Relaxed surfaces of TaCuGe2 (P4/nmm)

Miller indices refer to the conventional cell with roughly a = 3.7 Å, c = 9.0 Å. A slab's termination, or an adsorbate's site, needn't be the most stable one. Unless it was free, the lattice is the bulk crystal's, which may come from another functional.

A (001) slab (2 Cu, 4 Ge and 2 Ta atoms), relaxed in RPBE with the first 4 atoms held:
8
Lattice="3.7336 0 0 0 3.7336 0 0 0 22.2635" pbc="T T F"
Cu 2.8 0.933 6.253
Cu 0.933 2.8 6.253
Ge 0.933 0.933 7.896
Ta 2.8 2.8 8.67
Ge 2.8 0.933 10.722
Ge 0.933 2.8 10.722
Ta 0.933 0.933 12.783
Ge 2.8 2.8 13.553

A (001) slab (2 Cu, 4 Ge and 2 Ta atoms), relaxed in RPBE with the first 4 atoms held:
8
Lattice="3.7336 0 0 0 3.7336 0 0 0 22.2635" pbc="T T F"
Ge 2.8 2.8 6.2
Ta 0.933 0.933 6.973
Ge 2.8 0.933 9.034
Ge 0.933 2.8 9.034
Ta 2.8 2.8 11.075
Ge 0.933 0.933 11.912
Cu 2.8 0.933 13.537
Cu 0.933 2.8 13.537

A (001) slab with H added as an adsorbate (8 Cu, 16 Ge, 1 H and 8 Ta atoms), relaxed in RPBE with the first 16 atoms held:
33
Lattice="7.4672 0 0 0 7.4672 0 0 0 22.2635" pbc="T T F"
Cu 2.8 0.933 6.253
Cu 6.534 0.933 6.253
Cu 0.933 2.8 6.253
Cu 4.667 2.8 6.253
Cu 2.8 4.667 6.253
Cu 6.534 4.667 6.253
Cu 0.933 6.534 6.253
Cu 4.667 6.534 6.253
Ge 0.933 0.933 7.896
Ge 4.667 0.933 7.896
Ge 0.933 4.667 7.896
Ge 4.667 4.667 7.896
Ta 2.8 2.8 8.67
Ta 6.534 2.8 8.67
Ta 2.8 6.534 8.67
Ta 6.534 6.534 8.67
Ge 2.8 0.935 10.738
Ge 6.534 0.935 10.723
Ge 0.935 2.8 10.738
Ge 4.666 2.8 10.738
Ge 2.8 4.666 10.738
Ge 6.534 4.665 10.723
Ge 0.935 6.534 10.723
Ge 4.665 6.534 10.723
Ta 0.929 0.929 12.789
Ta 4.671 0.929 12.789
Ta 0.929 4.671 12.789
Ta 4.671 4.671 12.789
Ge 6.534 6.534 13.482
Ge 6.534 2.8 13.56
Ge 2.8 6.534 13.56
Ge 2.8 2.8 13.853
H 2.8 2.8 15.419

A (001) slab with H added as an adsorbate (8 Cu, 16 Ge, 1 H and 8 Ta atoms), relaxed in RPBE with the first 16 atoms held:
33
Lattice="7.4672 0 0 0 7.4672 0 0 0 22.2635" pbc="T T F"
Ge 2.8 2.8 6.2
Ge 6.534 2.8 6.2
Ge 2.8 6.534 6.2
Ge 6.534 6.534 6.2
Ta 0.933 0.933 6.973
Ta 4.667 0.933 6.973
Ta 0.933 4.667 6.973
Ta 4.667 4.667 6.973
Ge 2.8 0.933 9.034
Ge 6.534 0.933 9.034
Ge 0.933 2.8 9.034
Ge 4.667 2.8 9.034
Ge 2.8 4.667 9.034
Ge 6.534 4.667 9.034
Ge 0.933 6.534 9.034
Ge 4.667 6.534 9.034
Ta 2.8 2.8 11.024
Ta 6.534 2.8 11.097
Ta 2.8 6.534 11.097
Ta 6.534 6.534 11.077
Ge 0.94 0.94 11.924
Ge 4.661 0.94 11.924
Ge 0.94 4.661 11.924
Ge 4.661 4.661 11.924
Cu 6.534 0.942 13.534
Cu 6.534 4.658 13.534
Cu 0.942 6.534 13.534
Cu 4.658 6.534 13.534
Cu 2.8 0.963 13.607
Cu 0.963 2.8 13.607
Cu 4.637 2.8 13.607
Cu 2.8 4.637 13.607
H 2.8 2.8 14.104

A (001) slab with H added as an adsorbate (8 Cu, 16 Ge, 1 H and 8 Ta atoms), relaxed in RPBE with the first 16 atoms held:
33
Lattice="7.4672 0 0 0 7.4672 0 0 0 22.2635" pbc="T T F"
Ge 2.8 2.8 6.2
Ge 6.534 2.8 6.2
Ge 2.8 6.534 6.2
Ge 6.534 6.534 6.2
Ta 0.933 0.933 6.973
Ta 4.667 0.933 6.973
Ta 0.933 4.667 6.973
Ta 4.667 4.667 6.973
Ge 2.8 0.933 9.034
Ge 6.534 0.933 9.034
Ge 0.933 2.8 9.034
Ge 4.667 2.8 9.034
Ge 2.8 4.667 9.034
Ge 6.534 4.667 9.034
Ge 0.933 6.534 9.034
Ge 4.667 6.534 9.034
Ta 2.808 2.808 11.075
Ta 6.526 2.808 11.075
Ta 2.808 6.526 11.075
Ta 6.526 6.526 11.075
Ge 0.933 0.933 11.689
Ge 4.667 4.667 11.941
Ge 4.667 0.933 11.953
Ge 0.933 4.667 11.953
Cu 2.74 0.933 13.519
Cu 6.594 0.933 13.519
Cu 0.933 2.74 13.519
Cu 0.933 6.594 13.519
Cu 4.667 2.8 13.552
Cu 2.8 4.667 13.552
Cu 6.534 4.667 13.552
Cu 4.667 6.534 13.552
H 0.933 0.933 14.22

A (001) slab with Cl added as an adsorbate (1 Cl, 8 Cu, 16 Ge and 8 Ta atoms), relaxed in RPBE with the first 16 atoms held:
33
Lattice="7.4672 0 0 0 7.4672 0 0 0 22.2635" pbc="T T F"
Ge 2.8 2.8 6.2
Ge 6.534 2.8 6.2
Ge 2.8 6.534 6.2
Ge 6.534 6.534 6.2
Ta 0.933 0.933 6.973
Ta 4.667 0.933 6.973
Ta 0.933 4.667 6.973
Ta 4.667 4.667 6.973
Ge 2.8 0.933 9.034
Ge 6.534 0.933 9.034
Ge 0.933 2.8 9.034
Ge 4.667 2.8 9.034
Ge 2.8 4.667 9.034
Ge 6.534 4.667 9.034
Ge 0.933 6.534 9.034
Ge 4.667 6.534 9.034
Ta 2.797 2.797 11.08
Ta 6.537 2.797 11.08
Ta 2.797 6.537 11.08
Ta 6.537 6.537 11.08
Ge 0.933 0.933 11.793
Ge 4.667 0.933 11.923
Ge 0.933 4.667 11.923
Ge 4.667 4.667 11.913
Cu 2.821 0.933 13.546
Cu 6.513 0.933 13.546
Cu 0.933 2.821 13.546
Cu 4.667 2.812 13.518
Cu 2.812 4.667 13.518
Cu 6.522 4.667 13.518
Cu 0.933 6.513 13.546
Cu 4.667 6.522 13.518
Cl 0.933 0.933 15.259

A (001) slab with Cl added as an adsorbate (1 Cl, 8 Cu, 16 Ge and 8 Ta atoms), relaxed in RPBE with the first 16 atoms held:
33
Lattice="7.4672 0 0 0 7.4672 0 0 0 22.2635" pbc="T T F"
Ge 2.8 2.8 6.2
Ge 6.534 2.8 6.2
Ge 2.8 6.534 6.2
Ge 6.534 6.534 6.2
Ta 0.933 0.933 6.973
Ta 4.667 0.933 6.973
Ta 0.933 4.667 6.973
Ta 4.667 4.667 6.973
Ge 2.8 0.933 9.034
Ge 6.534 0.933 9.034
Ge 0.933 2.8 9.034
Ge 4.667 2.8 9.034
Ge 2.8 4.667 9.034
Ge 6.534 4.667 9.034
Ge 0.933 6.534 9.034
Ge 4.667 6.534 9.034
Ta 2.8 2.8 11.041
Ta 6.535 2.8 11.121
Ta 2.8 6.535 11.121
Ta 6.534 6.534 11.085
Ge 0.95 0.95 11.901
Ge 4.65 0.951 11.901
Ge 4.65 4.65 11.901
Ge 0.951 4.65 11.901
Cu 6.534 0.884 13.506
Cu 6.534 4.716 13.506
Cu 0.884 6.534 13.506
Cu 4.716 6.534 13.506
Cu 2.8 0.831 13.586
Cu 0.831 2.8 13.586
Cu 4.77 2.8 13.586
Cu 2.8 4.77 13.586
Cl 2.795 2.795 15.205

A (001) slab with Cl added as an adsorbate (1 Cl, 8 Cu, 16 Ge and 8 Ta atoms), relaxed in RPBE with the first 16 atoms held:
33
Lattice="7.4672 0 0 0 7.4672 0 0 0 22.2635" pbc="T T F"
Cu 2.8 0.933 6.253
Cu 6.534 0.933 6.253
Cu 0.933 2.8 6.253
Cu 4.667 2.8 6.253
Cu 2.8 4.667 6.253
Cu 6.534 4.667 6.253
Cu 0.933 6.534 6.253
Cu 4.667 6.534 6.253
Ge 0.933 0.933 7.896
Ge 4.667 0.933 7.896
Ge 0.933 4.667 7.896
Ge 4.667 4.667 7.896
Ta 2.8 2.8 8.67
Ta 6.534 2.8 8.67
Ta 2.8 6.534 8.67
Ta 6.534 6.534 8.67
Ge 2.788 0.933 10.744
Ge 6.546 0.933 10.744
Ge 0.933 2.788 10.744
Ge 4.667 2.795 10.718
Ge 2.795 4.667 10.718
Ge 6.539 4.667 10.718
Ge 0.933 6.546 10.744
Ge 4.667 6.539 10.718
Ta 4.667 0.933 12.787
Ta 0.933 4.667 12.787
Ta 4.667 4.667 12.773
Ta 0.934 0.934 12.914
Ge 2.83 2.83 13.526
Ge 6.504 2.83 13.526
Ge 2.83 6.504 13.526
Ge 6.504 6.504 13.526
Cl 0.932 0.932 15.454

A (001) slab (8 Cu, 16 Ge and 8 Ta atoms), relaxed in RPBE with the first 16 atoms held:
32
Lattice="7.4672 0 0 0 7.4672 0 0 0 22.2635" pbc="T T F"
Ge 2.8 2.8 6.2
Ge 6.534 2.8 6.2
Ge 2.8 6.534 6.2
Ge 6.534 6.534 6.2
Ta 0.933 0.933 6.973
Ta 4.667 0.933 6.973
Ta 0.933 4.667 6.973
Ta 4.667 4.667 6.973
Ge 2.8 0.933 9.034
Ge 6.534 0.933 9.034
Ge 0.933 2.8 9.034
Ge 4.667 2.8 9.034
Ge 2.8 4.667 9.034
Ge 6.534 4.667 9.034
Ge 0.933 6.534 9.034
Ge 4.667 6.534 9.034
Ta 2.799 2.799 11.08
Ta 6.535 2.799 11.08
Ta 2.799 6.535 11.08
Ta 6.535 6.535 11.08
Ge 0.933 0.933 11.912
Ge 4.667 0.933 11.91
Ge 0.933 4.667 11.91
Ge 4.667 4.667 11.912
Cu 2.8 0.933 13.536
Cu 6.534 0.933 13.536
Cu 0.933 2.8 13.536
Cu 4.667 2.799 13.538
Cu 2.799 4.667 13.538
Cu 6.535 4.667 13.538
Cu 0.933 6.534 13.536
Cu 4.667 6.535 13.538
